Relaxed structures: Ta4AlGe

In Ta4AlGe, a fraction x of the Al atoms was replaced by Ga. Every composition used one cell of 12 atoms with 2 of these sites, and the atoms and the lattice relaxed.

Ta4AlGe (I422), relaxed in MS-B86bl (VASP):
{"group": "I422", "cell": {"a": 6.266, "c": 5.116}, "sites": [["Al", "2a", 0, 0, 0], ["Ge", "2b", 0, 0, 0.5], ["Ta", "8j", 0.1584, 0.3416, 0.75]]}

Ta4AlGe (I422), relaxed in HSEsol+SOC (our DFT code):
{"group": "I422", "cell": {"a": 6.25, "c": 5.073}, "sites": [["Al", "2a", 0, 0, 0], ["Ge", "2b", 0, 0, 0.5], ["Ta", "8j", 0.1586, 0.3414, 0.75]]}

Ta8AlGaGe2 (P422), relaxed in PBEsol (our DFT code):
{"group": "P422", "cell": {"a": 6.234, "c": 5.108}, "sites": [["Al", "1d", 0.5, 0.5, 0.5], ["Ga", "1a", 0, 0, 0], ["Ge", "1b", 0, 0, 0.5], ["Ge", "1c", 0.5, 0.5, 0], ["Ta", "8p", 0.1573, 0.3406, 0.7497]]}

Ta8AlGaGe2 (P422), relaxed in MS-B86bl (VASP):
{"group": "P422", "cell": {"a": 6.249, "c": 5.125}, "sites": [["Al", "1d", 0.5, 0.5, 0.5], ["Ga", "1a", 0, 0, 0], ["Ge", "1b", 0, 0, 0.5], ["Ge", "1c", 0.5, 0.5, 0], ["Ta", "8p", 0.157, 0.3402, 0.7497]]}

Ta8AlGaGe2 (P422), relaxed in HSE06 (our DFT code):
{"group": "P422", "cell": {"a": 6.274, "c": 5.115}, "sites": [["Al", "1d", 0.5, 0.5, 0.5], ["Ga", "1a", 0, 0, 0], ["Ge", "1b", 0, 0, 0.5], ["Ge", "1c", 0.5, 0.5, 0], ["Ta", "8p", 0.1582, 0.3399, 0.7496]]}

Ta8AlGaGe2 (P422), relaxed in HSEsol+SOC (our DFT code):
{"group": "P422", "cell": {"a": 6.236, "c": 5.08}, "sites": [["Al", "1d", 0.5, 0.5, 0.5], ["Ga", "1a", 0, 0, 0], ["Ge", "1b", 0, 0, 0.5], ["Ge", "1c", 0.5, 0.5, 0], ["Ta", "8p", 0.1578, 0.3404, 0.7498]]}

Ta4GaGe (I422), relaxed in r2SCAN (our DFT code):
{"group": "I422", "cell": {"a": 6.25, "c": 5.141}, "sites": [["Ga", "2a", 0, 0, 0], ["Ge", "2b", 0, 0, 0.5], ["Ta", "8j", 0.1585, 0.3415, 0.75]]}

Ta4GaGe (I422), relaxed in PBEsol (our DFT code):
{"group": "I422", "cell": {"a": 6.21, "c": 5.128}, "sites": [["Ga", "2a", 0, 0, 0], ["Ge", "2b", 0, 0, 0.5], ["Ta", "8j", 0.1582, 0.3418, 0.75]]}

Ta4GaGe (I422), relaxed in MS-B86bl (VASP):
{"group": "I422", "cell": {"a": 6.226, "c": 5.143}, "sites": [["Ga", "2a", 0, 0, 0], ["Ge", "2b", 0, 0, 0.5], ["Ta", "8j", 0.1583, 0.3417, 0.75]]}

Ta4GaGe (I422), relaxed in HSE06 (our DFT code):
{"group": "I422", "cell": {"a": 6.257, "c": 5.129}, "sites": [["Ga", "2a", 0, 0, 0], ["Ge", "2b", 0, 0, 0.5], ["Ta", "8j", 0.1589, 0.3411, 0.75]]}

Ta4GaGe (I422), relaxed in HSEsol+SOC (our DFT code):
{"group": "I422", "cell": {"a": 6.218, "c": 5.091}, "sites": [["Ga", "2a", 0, 0, 0], ["Ge", "2b", 0, 0, 0.5], ["Ta", "8j", 0.1586, 0.3414, 0.75]]}
